Relaxed point defects in Ga2ZnSiN4 (Pmn21)

Each is one defect in a periodic cell, named by the atoms that it adds and removes. Nearby atoms may have rearranged, and its site needn't be the most stable one. Unless it was free, the lattice is the bulk crystal's, which may come from another functional.

One N vacancy (Ga16N31Si8Zn8, charge +3), relaxed in r2SCAN:
63
Lattice="6.3091 5.3704 -5.1044 6.3091 -5.3704 -5.1044 -6.3091 5.3704 -5.1044" pbc="T T T"
N 6.313 4.353 -13.568
Ga 4.74 3.596 -12.766
Ga 7.888 3.598 -12.761
Si 3.152 6.33 -12.751
N 3.16 1.004 -11.011
N 9.448 1.01 -11.007
N 3.16 6.403 -11.012
N 1.418 3.61 -10.8
N 4.884 3.626 -10.828
N 7.731 3.617 -10.815
N 1.434 8.977 -10.818
N 6.305 0.764 -10.733
Ga 1.547 1.724 -10.268
Zn 3.183 4.546 -10.266
Ga 4.685 1.836 -10.202
Ga 7.892 1.79 -10.183
Si 6.301 4.404 -10.204
Ga 1.573 7.141 -10.202
Si 0.029 9.794 -10.201
N -0.011 4.374 -8.48
N 6.315 4.352 -8.467
N 6.3 -1.013 -8.439
N 1.722 1.734 -8.285
N -1.734 1.761 -8.261
N 4.572 1.76 -8.267
N 8.043 1.764 -8.257
N -1.732 7.13 -8.258
N 1.73 7.123 -8.256
N 3.162 -0.729 -8.17
N 9.457 -0.727 -8.172
N 3.182 4.638 -8.159
Ga 1.643 3.594 -8.118
Ga 7.909 -1.764 -7.655
Zn -0.016 0.852 -7.674
Si 3.158 0.94 -7.669
Ga -1.583 3.6 -7.687
Ga 7.899 3.608 -7.656
Zn 0.003 6.246 -7.68
Ga 4.687 -1.798 -7.627
Zn 6.321 0.921 -7.628
Ga 4.753 3.594 -7.649
Si -3.126 6.299 -7.643
Si 3.14 6.315 -7.65
N 3.153 1.059 -5.919
N 4.882 -1.755 -5.711
N -1.368 3.586 -5.734
N 4.92 3.595 -5.715
N 6.29 -4.653 -5.624
N -0.018 0.72 -5.629
N 6.307 0.743 -5.625
Ga 4.751 -3.585 -5.096
Zn 3.167 -0.9 -5.103
Si 6.291 -0.915 -5.136
Ga -1.577 1.75 -5.078
Ga 4.752 1.771 -5.087
Zn -3.214 4.516 -5.096
Ga 1.597 1.399 -4.974
Zn 3.449 4.668 -5.01
Si -0.351 4.651 -4.943
N 3.162 -0.727 -3.072
N -1.743 1.752 -3.147
N 1.731 1.756 -3.132
Zn -0.037 0.837 -2.535

One N vacancy (Ga16N31Si8Zn8, charge -3), loosely relaxed in r2SCAN:
63
Lattice="6.3091 5.3704 -5.1044 6.3091 -5.3704 -5.1044 -6.3091 5.3704 -5.1044" pbc="T T T"
N 6.315 4.338 -13.564
Ga 4.743 3.586 -12.725
Ga 7.9 3.601 -12.747
Si 3.185 6.318 -12.733
N 9.519 1.087 -11.055
N 3.178 0.987 -10.994
N 3.151 6.429 -10.996
N 4.879 3.515 -10.78
N 1.406 3.634 -10.846
N 7.724 3.573 -10.8
N 1.404 9.003 -10.814
N 6.352 0.674 -10.743
Ga 4.791 1.662 -10.188
Ga 7.893 1.692 -10.225
Ga 1.592 1.796 -10.224
Si 6.286 4.364 -10.199
Zn 3.15 4.508 -10.225
Ga 1.557 7.155 -10.213
N -0.066 4.406 -8.559
N 6.332 -0.999 -8.467
N 6.299 4.321 -8.45
N -1.724 1.776 -8.27
N 1.73 1.776 -8.302
N 8.075 1.755 -8.263
N -1.746 7.124 -8.261
N 1.747 7.141 -8.275
N 3.142 -0.715 -8.158
N 4.563 1.755 -8.237
N 3.158 4.666 -8.211
N 9.538 -0.715 -8.059
Ga 7.914 -1.766 -7.722
Ga 4.76 -1.741 -7.708
Zn 6.322 0.839 -7.703
Zn 0.024 0.881 -7.651
Ga 7.898 3.595 -7.658
Si 3.178 6.32 -7.677
Si 3.115 0.97 -7.649
Ga -1.547 3.623 -7.642
Ga 4.678 3.614 -7.645
Zn 0.007 6.203 -7.646
Si -3.153 6.29 -7.633
Ga 1.457 3.671 -7.489
N 3.063 1.093 -5.901
N 4.868 -1.721 -5.751
N -0.073 0.598 -5.659
N 6.285 0.777 -5.651
N -1.357 3.62 -5.726
N 4.847 3.653 -5.692
N 6.31 -4.625 -5.606
Si 6.289 -0.905 -5.156
Si 0.427 4.194 -5.197
Ga 4.747 -3.563 -5.111
Zn 3.12 -0.81 -5.12
Ga -1.508 1.792 -5.133
Ga 4.681 1.799 -5.109
Ga 1.383 1.95 -5.081
Si 6.286 4.447 -5.095
Zn -3.088 4.482 -5.109
Zn 2.913 4.516 -5.087
N -1.715 1.77 -3.184
N 3.154 -0.741 -3.071
N 1.733 1.706 -3.061
Zn -0.003 0.853 -2.559

One N vacancy (Ga16N31Si8Zn8, charge +1), loosely relaxed in r2SCAN:
63
Lattice="6.3091 5.3704 -5.1044 6.3091 -5.3704 -5.1044 -6.3091 5.3704 -5.1044" pbc="T T T"
N 6.311 4.363 -13.555
Ga 4.719 3.604 -12.774
Ga 7.903 3.604 -12.773
Si 3.159 6.304 -12.757
N 3.156 1.025 -11.019
N 9.465 1.026 -11.018
N 3.178 6.387 -11.012
N 1.421 3.614 -10.818
N 4.886 3.631 -10.822
N 7.736 3.631 -10.821
N 1.421 8.985 -10.809
N 6.31 0.745 -10.725
Ga 1.571 1.773 -10.213
Ga 4.733 1.759 -10.202
Ga 7.887 1.758 -10.201
Si 6.31 4.344 -10.173
Zn 3.142 4.514 -10.206
Ga 1.577 7.141 -10.204
Si 0.002 9.806 -10.207
N 6.311 -1.009 -8.463
N 0.002 4.355 -8.467
N 6.311 4.356 -8.457
N 4.567 1.767 -8.258
N 8.054 1.766 -8.257
N -1.738 7.134 -8.262
N 1.741 7.134 -8.261
N 3.159 -0.73 -8.173
N 9.462 -0.73 -8.173
N -1.724 1.757 -8.249
N 1.727 1.757 -8.249
N 3.154 4.64 -8.17
Ga 4.731 -1.765 -7.663
Ga 7.891 -1.765 -7.662
Zn 0.002 0.878 -7.744
Si 3.154 0.934 -7.653
Zn 6.31 0.864 -7.658
Ga -1.579 3.613 -7.66
Ga 1.582 3.613 -7.659
Zn 0.001 6.235 -7.666
Si 3.157 6.308 -7.661
Ga 4.711 3.604 -7.644
Ga 7.91 3.605 -7.644
N 3.135 1.016 -5.908
N 4.892 -1.757 -5.714
N -1.408 3.618 -5.714
N 1.411 3.618 -5.714
N 4.891 3.615 -5.705
N 6.311 -4.637 -5.611
N 6.311 0.736 -5.621
Ga 4.741 -3.597 -5.109
Zn 3.171 -0.856 -5.102
Si 6.311 -0.935 -5.106
Ga -1.541 1.772 -5.114
Ga 1.545 1.772 -5.114
Ga 4.736 1.771 -5.101
Si 0.002 4.445 -5.097
Zn -3.155 4.51 -5.109
Zn 3.157 4.51 -5.108
N -1.719 1.748 -3.169
N 1.723 1.749 -3.169
N 3.159 -0.731 -3.066
Si 3.156 0.937 -2.557
Zn 0.002 0.868 -2.536

One N vacancy (Ga16N31Si8Zn8, charge -1), loosely relaxed in r2SCAN:
63
Lattice="6.3091 5.3704 -5.1044 6.3091 -5.3704 -5.1044 -6.3091 5.3704 -5.1044" pbc="T T T"
N 6.311 4.245 -13.636
Ga 4.72 3.573 -12.782
Ga 7.904 3.571 -12.783
Si 3.215 6.317 -12.722
N 3.125 1.01 -11.01
N 9.497 1.006 -11.008
N 3.286 6.427 -10.978
N 1.425 8.974 -10.873
N 4.843 3.513 -10.842
N 7.783 3.508 -10.843
N 1.421 3.627 -10.793
N 6.311 0.774 -10.709
Si 6.315 4.377 -10.44
Ga 4.707 1.724 -10.184
Ga 7.915 1.721 -10.183
Ga 1.546 1.761 -10.192
Si 0.001 4.451 -10.193
Zn 3.189 4.535 -10.225
Ga 1.627 7.14 -10.225
N 6.312 4.389 -8.616
N 6.31 -0.997 -8.458
N 0.002 4.369 -8.456
N -1.744 7.106 -8.276
N 1.747 7.104 -8.276
N 3.145 -0.718 -8.159
N 9.477 -0.719 -8.158
N -1.664 1.739 -8.226
N 1.669 1.741 -8.228
N 4.54 1.754 -8.232
N 8.081 1.752 -8.231
N 3.157 4.643 -8.188
Zn 6.31 0.873 -7.652
Ga 4.741 3.627 -7.722
Ga 7.882 3.626 -7.722
Zn 0.001 6.244 -7.66
Si 3.166 6.307 -7.65
Ga 7.898 -1.751 -7.639
Ga 4.724 -1.75 -7.637
Si 3.098 0.947 -7.619
Ga -1.578 3.61 -7.648
Ga 1.582 3.611 -7.648
Zn 0.007 0.668 -7.42
N 3.026 1.056 -5.875
N 4.889 3.604 -5.768
N 4.892 -1.744 -5.687
N -1.441 3.731 -5.721
N 1.441 3.728 -5.72
N 6.311 -4.661 -5.639
N 6.31 0.749 -5.616
Ga 4.766 -3.611 -5.086
Zn 3.124 -0.835 -5.121
Ga 4.684 1.77 -5.121
Ga 1.311 1.864 -5.053
Si 6.312 4.402 -5.141
Zn -3.179 4.514 -5.107
Si 0.001 4.485 -5.105
Zn 3.18 4.51 -5.106
Ga -1.316 1.869 -5.049
N 3.156 -0.728 -3.083
N -1.744 1.784 -3.109
N 1.745 1.783 -3.114
Zn 0.001 0.865 -2.589
Si 3.145 0.937 -2.548

One N vacancy (Ga16N31Si8Zn8, charge +2, atomic moments summing to 0.5 μB), loosely relaxed in r2SCAN:
63
Lattice="6.3091 5.3704 -5.1044 6.3091 -5.3704 -5.1044 -6.3091 5.3704 -5.1044" pbc="T T T"
N 6.311 4.351 -13.564
Ga 4.72 3.6 -12.782
Ga 7.902 3.6 -12.782
Si 3.159 6.302 -12.762
N 3.151 1.019 -11.019
N 9.471 1.02 -11.019
N 3.159 6.38 -11.014
N 1.422 3.616 -10.811
N 4.874 3.613 -10.826
N 7.748 3.613 -10.826
N 1.423 8.979 -10.81
N 6.311 0.742 -10.721
Ga 4.721 1.728 -10.196
Ga 7.9 1.728 -10.195
Ga 1.575 1.779 -10.226
Si 0.002 4.434 -10.206
Zn 3.141 4.511 -10.2
Ga 1.552 7.135 -10.202
Si 6.311 4.195 -10.141
N 6.311 -1.014 -8.461
N 6.311 4.345 -8.454
N 0.002 4.359 -8.465
N -1.731 1.763 -8.253
N 1.734 1.763 -8.253
N 4.568 1.763 -8.257
N 8.053 1.763 -8.256
N -1.735 7.13 -8.261
N 1.738 7.13 -8.261
N 3.157 -0.731 -8.172
N 9.465 -0.732 -8.172
N 3.156 4.64 -8.172
Zn 0.002 0.888 -7.895
Si 3.154 0.932 -7.658
Zn 6.31 0.864 -7.658
Ga -1.577 3.618 -7.673
Ga 1.581 3.618 -7.672
Zn 0.001 6.234 -7.66
Si -3.143 6.301 -7.656
Si 3.146 6.301 -7.656
Ga 4.732 -1.747 -7.642
Ga 7.889 -1.747 -7.643
Ga 4.699 3.598 -7.637
Ga 7.923 3.598 -7.637
N 3.153 1.009 -5.909
N 4.89 -1.755 -5.706
N -1.411 3.634 -5.723
N 1.415 3.635 -5.723
N 4.89 3.609 -5.706
N 6.311 -4.64 -5.617
N 6.311 0.729 -5.627
Ga 4.737 -3.592 -5.121
Zn 3.171 -0.859 -5.095
Ga 4.76 1.765 -5.097
Ga -1.707 1.883 -5.059
Ga 1.711 1.883 -5.058
Si 0.002 4.45 -5.089
Si 6.311 4.427 -5.113
Zn -3.173 4.526 -5.104
Zn 3.177 4.527 -5.104
N -1.729 1.759 -3.154
N 1.732 1.759 -3.154
N 3.156 -0.731 -3.067
Zn 0.001 0.873 -2.556

One N vacancy (Ga16N31Si8Zn8, charge -2, atomic moments summing to 0.6 μB), loosely relaxed in r2SCAN:
63
Lattice="6.3091 5.3704 -5.1044 6.3091 -5.3704 -5.1044 -6.3091 5.3704 -5.1044" pbc="T T T"
N 6.316 4.251 -13.646
Ga 4.74 3.608 -12.755
Ga 7.899 3.582 -12.775
Si 3.186 6.324 -12.734
N 3.153 1.04 -10.992
N 9.485 0.968 -11.011
N 3.205 6.426 -10.997
N 1.42 8.989 -10.872
N 7.821 3.479 -10.843
N 1.427 3.637 -10.788
N 4.926 3.592 -10.822
N 6.32 0.743 -10.712
Si 6.446 4.502 -10.414
Ga 7.911 1.705 -10.19
Ga 1.553 1.771 -10.192
Ga 4.749 1.774 -10.196
Si 0.002 4.448 -10.193
Zn 3.211 4.544 -10.228
Ga 1.598 7.151 -10.225
N 6.314 4.386 -8.578
N 6.307 -1.003 -8.455
N 0 4.362 -8.455
N -1.718 1.764 -8.267
N 4.552 1.757 -8.251
N -1.734 7.129 -8.26
N 1.736 7.106 -8.277
N 3.145 -0.717 -8.166
N 9.475 -0.715 -8.164
N 1.68 1.736 -8.234
N 8.056 1.756 -8.242
N 3.145 4.634 -8.185
Zn 6.303 0.869 -7.652
Ga 4.744 3.626 -7.721
Ga 7.883 3.635 -7.721
Zn 0.001 6.24 -7.657
Si 3.154 6.302 -7.653
Ga 4.716 -1.761 -7.649
Ga 7.901 -1.75 -7.64
Si 3.118 0.949 -7.626
Ga -1.587 3.609 -7.647
Ga 1.574 3.589 -7.632
Si -3.152 6.327 -7.634
Zn -0.022 0.699 -7.411
N 3.095 1.054 -5.895
N 4.888 3.612 -5.765
N 4.899 -1.747 -5.699
N 1.411 3.63 -5.706
N -1.465 3.733 -5.721
N 6.31 -4.647 -5.64
N 6.3 0.746 -5.611
Ga 4.748 -3.61 -5.104
Zn 3.131 -0.825 -5.121
Ga -1.347 1.824 -5.115
Ga 4.693 1.782 -5.111
Si -0.007 4.444 -5.105
Si 6.308 4.417 -5.144
Zn -3.18 4.531 -5.105
Zn 3.147 4.464 -5.111
Ga 1.273 1.663 -5.026
N 3.16 -0.708 -3.074
N -1.768 1.782 -3.114
N 1.757 1.795 -3.07
Zn -0.007 0.874 -2.608

One Zn vacancy (Ga16N32Si8Zn7, charge -2), relaxed in r2SCAN:
63
Lattice="6.3091 5.3704 -5.1044 6.3091 -5.3704 -5.1044 -6.3091 5.3704 -5.1044" pbc="T T T"
N 6.305 4.348 -13.569
Ga 7.892 3.599 -12.761
Ga 4.708 3.619 -12.711
Si 3.157 6.319 -12.747
N 3.157 6.53 -11.075
N 3.157 1.006 -11.02
N 9.465 1.042 -11.004
N 1.317 3.552 -10.849
N 4.995 3.551 -10.849
N 7.771 3.629 -10.811
N 1.409 8.972 -10.803
N 6.312 0.718 -10.725
Ga 1.581 1.799 -10.222
Ga 4.732 1.799 -10.221
Ga 7.877 1.776 -10.218
Si 6.31 4.41 -10.223
Ga 1.602 7.083 -10.21
N 6.317 -1.022 -8.464
N -0.01 4.35 -8.47
N 6.323 4.35 -8.47
N -1.726 1.758 -8.282
N 1.736 1.752 -8.267
N 4.576 1.752 -8.267
N 8.038 1.758 -8.282
N -1.74 7.13 -8.268
N 1.739 7.126 -8.255
N 3.157 -0.728 -8.178
N 9.466 -0.72 -8.188
N 3.156 4.642 -8.075
Ga 4.73 -1.771 -7.657
Zn 0 0.858 -7.664
Si 3.156 0.942 -7.662
Zn 6.311 0.858 -7.664
Ga 1.615 3.625 -7.706
Ga 4.697 3.625 -7.707
Zn -0.002 6.228 -7.662
Si -3.153 6.308 -7.657
Si 3.156 6.28 -7.651
Ga 7.914 -1.751 -7.606
Ga -1.576 3.588 -7.641
Ga 7.889 3.588 -7.642
N 3.156 1.025 -5.917
N 4.851 -1.741 -5.707
N -1.405 3.601 -5.698
N 1.415 3.602 -5.722
N 4.899 3.602 -5.722
N 6.31 -4.651 -5.62
N 0.009 0.721 -5.619
N 6.304 0.723 -5.62
Ga 4.745 -3.594 -5.114
Si 6.312 -0.959 -5.118
Zn 3.157 -0.853 -5.098
Ga -1.598 1.712 -5.106
Ga 1.567 1.773 -5.109
Ga 4.745 1.772 -5.109
Si 0.009 4.424 -5.102
Si 6.305 4.424 -5.103
Zn -3.153 4.495 -5.12
Zn 3.157 4.513 -5.133
N -1.735 1.756 -3.151
N 1.744 1.76 -3.163
N 3.157 -0.737 -3.054
Zn 0.005 0.858 -2.557

One Zn vacancy (Ga16N32Si8Zn7, charge -1, atomic moments summing to 0.7 μB), relaxed in r2SCAN:
63
Lattice="6.3091 5.3704 -5.1044 6.3091 -5.3704 -5.1044 -6.3091 5.3704 -5.1044" pbc="T T T"
N 6.308 4.355 -13.57
Ga 4.711 3.618 -12.755
Ga 7.895 3.598 -12.776
Si 3.156 6.322 -12.742
N 3.157 6.505 -11.066
N 3.157 1.016 -11.016
N 9.465 1.04 -11.007
N 1.27 3.524 -10.875
N 5.043 3.525 -10.875
N 7.752 3.616 -10.821
N 1.413 8.975 -10.803
N 6.313 0.722 -10.725
Ga 1.577 1.767 -10.203
Ga 4.736 1.767 -10.203
Ga 7.882 1.764 -10.213
Si 6.33 4.443 -10.198
Ga 1.61 7.092 -10.207
N 6.314 -1.016 -8.465
N -0.007 4.352 -8.463
N 6.32 4.353 -8.463
N -1.727 1.758 -8.28
N 1.736 1.757 -8.262
N 4.576 1.757 -8.262
N 8.038 1.758 -8.28
N -1.738 7.129 -8.265
N 1.738 7.127 -8.255
N 3.156 -0.726 -8.176
N 9.466 -0.721 -8.182
N 3.157 4.641 -8.094
Ga 4.727 -1.772 -7.671
Ga 7.911 -1.753 -7.65
Zn -0.002 0.863 -7.661
Si 3.156 0.942 -7.658
Zn 6.313 0.863 -7.66
Ga 1.62 3.628 -7.694
Ga 4.694 3.628 -7.694
Zn 0.003 6.232 -7.66
Si -3.153 6.308 -7.655
Si 3.156 6.28 -7.656
Ga -1.578 3.587 -7.638
Ga 7.891 3.587 -7.639
N 3.157 1.02 -5.912
N 4.87 -1.754 -5.717
N -1.409 3.604 -5.698
N 1.416 3.607 -5.717
N 4.898 3.606 -5.717
N 6.309 -4.649 -5.621
N 0.005 0.73 -5.617
N 6.308 0.73 -5.616
Ga 4.74 -3.606 -5.108
Si 6.292 -0.928 -5.094
Zn 3.156 -0.844 -5.096
Ga -1.606 1.722 -5.103
Ga 1.568 1.778 -5.108
Ga 4.745 1.778 -5.107
Si 0.005 4.424 -5.105
Si 6.308 4.424 -5.105
Zn -3.153 4.494 -5.119
Zn 3.157 4.516 -5.136
N -1.735 1.757 -3.151
N 1.742 1.759 -3.161
N 3.157 -0.735 -3.059
Zn 0 0.862 -2.556

One Ga vacancy (Ga15N32Si8Zn8, charge -3), relaxed in r2SCAN:
63
Lattice="6.3091 5.3704 -5.1044 6.3091 -5.3704 -5.1044 -6.3091 5.3704 -5.1044" pbc="T T T"
N 6.3 4.328 -13.58
Ga 4.722 3.598 -12.76
Ga 7.89 3.609 -12.775
Si 3.167 6.306 -12.761
N 3.264 0.952 -11.064
N 9.456 1.047 -11.018
N 3.17 6.41 -11.022
N 1.442 3.768 -10.854
N 4.897 3.616 -10.813
N 7.72 3.612 -10.823
N 1.392 8.961 -10.816
N 6.325 0.739 -10.706
Ga 4.676 1.758 -10.212
Ga 7.879 1.771 -10.206
Si 0.043 4.43 -10.233
Si 6.305 4.437 -10.207
Zn 3.126 4.462 -10.216
Ga 1.564 7.124 -10.222
N 6.312 -1.026 -8.468
N 6.312 4.337 -8.469
N -0.007 4.374 -8.471
N -1.738 1.766 -8.269
N 4.572 1.751 -8.252
N 8.049 1.754 -8.258
N -1.722 7.134 -8.271
N 1.743 7.127 -8.269
N 3.155 -0.733 -8.158
N 9.476 -0.726 -8.186
N 3.166 4.651 -8.165
N 1.729 1.754 -8.087
Zn 0.041 0.879 -7.755
Ga 4.728 -1.765 -7.658
Zn 6.303 0.847 -7.655
Ga -1.58 3.611 -7.651
Ga 1.583 3.561 -7.714
Si 3.166 6.313 -7.652
Ga 7.897 -1.799 -7.592
Si 3.122 0.954 -7.637
Ga 4.724 3.596 -7.649
Ga 7.895 3.605 -7.647
Zn -0.006 6.228 -7.646
Si -3.135 6.3 -7.62
N 3.181 0.97 -5.873
N 6.187 -4.727 -5.675
N 4.904 -1.756 -5.715
N -1.412 3.611 -5.705
N 1.423 3.634 -5.714
N 4.858 3.561 -5.71
N -0.005 0.724 -5.621
N 6.285 0.758 -5.613
Ga 4.815 -3.617 -5.122
Zn 3.17 -0.885 -5.108
Ga -1.559 1.772 -5.107
Ga 1.583 1.77 -5.142
Ga 4.73 1.752 -5.089
Si 0.005 4.436 -5.103
Si 6.272 4.444 -5.128
Zn 3.156 4.522 -5.123
Zn -3.233 4.608 -5.103
N -1.732 1.763 -3.165
N 1.763 1.754 -3.187
N 3.15 -0.748 -3.089
Zn 0.059 0.877 -2.49

One Ga vacancy (Ga15N32Si8Zn8, charge -2, atomic moments summing to 0.7 μB), loosely relaxed in r2SCAN:
63
Lattice="6.3091 5.3704 -5.1044 6.3091 -5.3704 -5.1044 -6.3091 5.3704 -5.1044" pbc="T T T"
N 6.306 4.332 -13.574
Ga 4.725 3.598 -12.758
Ga 7.895 3.608 -12.767
Si 3.163 6.304 -12.76
N 3.252 0.96 -11.069
N 9.46 1.037 -11.015
N 3.168 6.399 -11.019
N 1.448 3.782 -10.862
N 4.898 3.614 -10.813
N 7.724 3.611 -10.818
N 1.407 8.965 -10.816
N 6.319 0.74 -10.711
Ga 4.684 1.762 -10.213
Ga 7.878 1.769 -10.205
Si 0.021 4.432 -10.217
Si 6.307 4.435 -10.205
Zn 3.147 4.475 -10.21
Ga 1.574 7.129 -10.215
N 6.311 -1.024 -8.466
N 6.313 4.34 -8.465
N -0.006 4.368 -8.466
N -1.739 1.763 -8.264
N 4.567 1.752 -8.256
N 8.049 1.754 -8.257
N -1.723 7.135 -8.276
N 1.743 7.127 -8.265
N 3.155 -0.732 -8.159
N 9.473 -0.731 -8.181
N 3.163 4.647 -8.165
N 1.713 1.75 -8.086
Ga 4.726 -1.767 -7.661
Zn 0.025 0.872 -7.727
Zn 6.303 0.852 -7.664
Ga 1.582 3.567 -7.702
Ga 4.723 3.595 -7.657
Ga 7.899 3.604 -7.651
Si 3.165 6.31 -7.651
Ga 7.898 -1.799 -7.624
Si 3.124 0.951 -7.643
Ga -1.581 3.608 -7.647
Zn -0.003 6.23 -7.649
Si -3.139 6.303 -7.641
N 3.184 0.98 -5.881
N 6.176 -4.728 -5.686
N 4.905 -1.76 -5.716
N -1.421 3.616 -5.702
N 1.42 3.631 -5.712
N 4.877 3.577 -5.714
N -0.007 0.724 -5.615
N 6.301 0.748 -5.622
Ga 4.789 -3.607 -5.108
Zn 3.166 -0.881 -5.111
Ga -1.561 1.772 -5.104
Ga 1.579 1.768 -5.146
Ga 4.736 1.753 -5.095
Si 0.002 4.437 -5.103
Si 6.294 4.426 -5.112
Zn 3.154 4.516 -5.118
Zn -3.222 4.606 -5.101
N -1.73 1.76 -3.16
N 1.756 1.752 -3.187
N 3.155 -0.745 -3.088
Zn 0.053 0.875 -2.514

One Si vacancy (Ga16N32Si7Zn8, charge -4), loosely relaxed in r2SCAN:
63
Lattice="6.3091 5.3704 -5.1044 6.3091 -5.3704 -5.1044 -6.3091 5.3704 -5.1044" pbc="T T T"
N 6.31 4.343 -13.571
Ga 4.703 3.613 -12.76
Ga 7.916 3.613 -12.759
Si 3.163 6.317 -12.766
N 3.186 0.958 -11.02
N 9.434 0.958 -11.019
N 3.161 6.411 -11.026
N 1.634 3.514 -10.874
N 4.908 3.618 -10.821
N 7.711 3.618 -10.821
N 1.437 9.035 -10.812
N 6.31 0.741 -10.688
Ga 1.576 1.818 -10.227
Ga 4.729 1.771 -10.225
Ga 7.89 1.771 -10.224
Si 6.31 4.424 -10.212
Zn 3.098 4.513 -10.209
Ga 1.525 7.117 -10.223
N 6.309 -1.034 -8.466
N 6.309 4.339 -8.468
N -1.725 1.744 -8.257
N 1.726 1.744 -8.257
N 4.545 1.775 -8.289
N 8.074 1.776 -8.288
N 0 4.39 -8.285
N -1.764 7.154 -8.259
N 1.766 7.154 -8.259
N 3.151 -0.707 -8.193
N 9.468 -0.708 -8.193
N 3.166 4.634 -8.167
Zn 0 0.871 -7.675
Si 3.146 0.947 -7.661
Ga -1.53 3.624 -7.691
Ga 1.531 3.624 -7.691
Zn 0 6.202 -7.72
Si -3.156 6.296 -7.651
Ga 4.733 -1.77 -7.587
Ga 7.886 -1.771 -7.587
Zn 6.309 0.827 -7.607
Ga 4.718 3.598 -7.645
Ga 7.9 3.598 -7.645
Si 3.156 6.295 -7.65
N 3.148 1.04 -5.922
N 4.675 -1.857 -5.77
N 6.31 0.953 -5.708
N -1.428 3.591 -5.676
N 1.429 3.592 -5.676
N 4.872 3.664 -5.708
N 6.31 -4.636 -5.614
N 0 0.72 -5.621
Ga 4.734 -3.553 -5.122
Zn 3.211 -0.858 -5.104
Ga 4.785 1.747 -5.12
Ga -1.577 1.764 -5.101
Ga 1.577 1.764 -5.101
Si 0 4.421 -5.103
Si 6.309 4.445 -5.11
Zn -3.14 4.5 -5.104
Zn 3.141 4.499 -5.104
N -1.731 1.722 -3.174
N 1.731 1.722 -3.174
N 3.144 -0.736 -3.062
Zn 0 0.865 -2.545

One Si vacancy (Ga16N32Si7Zn8, charge -3, atomic moments summing to 0.7 μB), relaxed in r2SCAN:
63
Lattice="6.3091 5.3704 -5.1044 6.3091 -5.3704 -5.1044 -6.3091 5.3704 -5.1044" pbc="T T T"
N 6.31 4.345 -13.567
Ga 4.709 3.609 -12.76
Ga 7.91 3.609 -12.76
Si 3.163 6.314 -12.763
N 3.168 0.981 -11.014
N 9.451 0.981 -11.014
N 3.162 6.403 -11.022
N 1.627 3.52 -10.878
N 4.904 3.618 -10.818
N 7.716 3.618 -10.818
N 1.433 9.017 -10.81
N 6.31 0.741 -10.7
Ga 1.562 1.805 -10.209
Ga 4.731 1.769 -10.223
Ga 7.888 1.769 -10.223
Si 6.309 4.427 -10.208
Zn 3.112 4.515 -10.202
Ga 1.545 7.116 -10.214
N 6.31 -1.026 -8.469
N 6.309 4.34 -8.463
N -1.727 1.746 -8.253
N 1.728 1.746 -8.253
N 4.549 1.772 -8.284
N 8.07 1.772 -8.284
N 0.001 4.371 -8.322
N -1.759 7.146 -8.258
N 1.759 7.147 -8.258
N 3.15 -0.713 -8.187
N 9.469 -0.713 -8.187
N 3.165 4.637 -8.163
Zn 0 0.871 -7.666
Si 3.147 0.945 -7.659
Ga -1.532 3.624 -7.682
Ga 1.533 3.624 -7.682
Zn 0 6.184 -7.727
Ga 4.734 -1.765 -7.615
Ga 7.886 -1.766 -7.615
Zn 6.309 0.834 -7.646
Ga 4.718 3.598 -7.647
Ga 7.901 3.598 -7.646
Si -3.157 6.299 -7.649
Si 3.158 6.299 -7.649
N 3.147 1.033 -5.918
N 4.682 -1.85 -5.773
N 6.309 0.964 -5.736
N -1.43 3.598 -5.676
N 1.431 3.598 -5.676
N 4.877 3.647 -5.706
N 6.309 -4.642 -5.615
N 0 0.723 -5.616
Ga 4.747 -3.566 -5.105
Zn 3.196 -0.856 -5.098
Ga 4.764 1.746 -5.11
Ga -1.575 1.767 -5.101
Ga 1.576 1.767 -5.101
Si 0 4.426 -5.11
Si 6.31 4.437 -5.104
Zn -3.146 4.504 -5.105
Zn 3.146 4.504 -5.105
N -1.731 1.733 -3.168
N 1.731 1.732 -3.169
N 3.145 -0.734 -3.058
Zn 0 0.863 -2.548

One interstitial N atom (Ga16N33Si8Zn8, charge +1, atomic moments summing to 1.5 μB), loosely relaxed in r2SCAN:
65
Lattice="6.3091 5.3704 -5.1044 6.3091 -5.3704 -5.1044 -6.3091 5.3704 -5.1044" pbc="T T T"
N 6.295 4.358 -13.558
Ga 4.691 3.594 -12.759
Ga 7.889 3.61 -12.751
N 3.187 0.995 -11.08
N 9.45 1.039 -11.009
N 3.128 6.4 -11.002
N 1.401 3.625 -10.824
N 4.867 3.614 -10.812
N 7.707 3.624 -10.814
N 1.412 8.998 -10.807
N 6.296 0.741 -10.727
Ga 1.564 1.752 -10.48
Ga 4.736 1.772 -10.228
Ga 7.863 1.78 -10.206
Si 6.287 4.419 -10.183
Zn 3.133 4.515 -10.212
Ga 1.552 7.153 -10.199
N 2.023 1.549 -8.578
N -0.075 4.464 -8.463
N 6.289 -1.012 -8.439
N 6.281 4.335 -8.449
N 4.642 1.747 -8.273
N -1.824 1.787 -8.269
N 8.008 1.771 -8.263
N 1.724 7.142 -8.255
N -1.764 7.153 -8.305
N 3.21 -0.808 -8.17
N 9.451 -0.709 -8.155
N 3.126 4.651 -8.16
N 1.085 2.063 -7.866
Ga 7.887 -1.752 -7.688
Si 3.351 0.813 -7.654
Ga -1.615 3.623 -7.658
Ga 7.872 3.609 -7.65
Zn -0.049 6.327 -7.659
Ga 4.758 -1.823 -7.628
Zn 6.343 0.855 -7.645
Si 9.405 0.958 -7.641
Ga 4.702 3.599 -7.645
Si 3.146 6.333 -7.643
Zn -0.329 0.723 -7.539
Ga 1.479 3.939 -7.519
N 3.144 1.028 -5.96
N 4.885 -1.753 -5.693
N -1.416 3.616 -5.715
N 4.881 3.629 -5.709
N 6.282 -4.637 -5.633
N -0.043 0.72 -5.565
N 6.299 0.745 -5.626
N 1.423 3.682 -5.627
Ga 4.724 -3.59 -5.094
Zn 3.138 -0.867 -5.117
Si 6.292 -0.915 -5.101
Ga -1.606 1.786 -5.088
Ga 1.544 1.785 -5.15
Ga 4.733 1.786 -5.127
Si 6.303 4.441 -5.1
Zn -3.156 4.504 -5.122
Si -0.031 4.458 -5.065
Zn 3.181 4.546 -5.075
N -1.742 1.74 -3.155
N 1.72 1.762 -3.183
N 3.127 -0.731 -3.097
Zn -0.022 0.838 -2.598
Si 3.15 0.933 -2.605
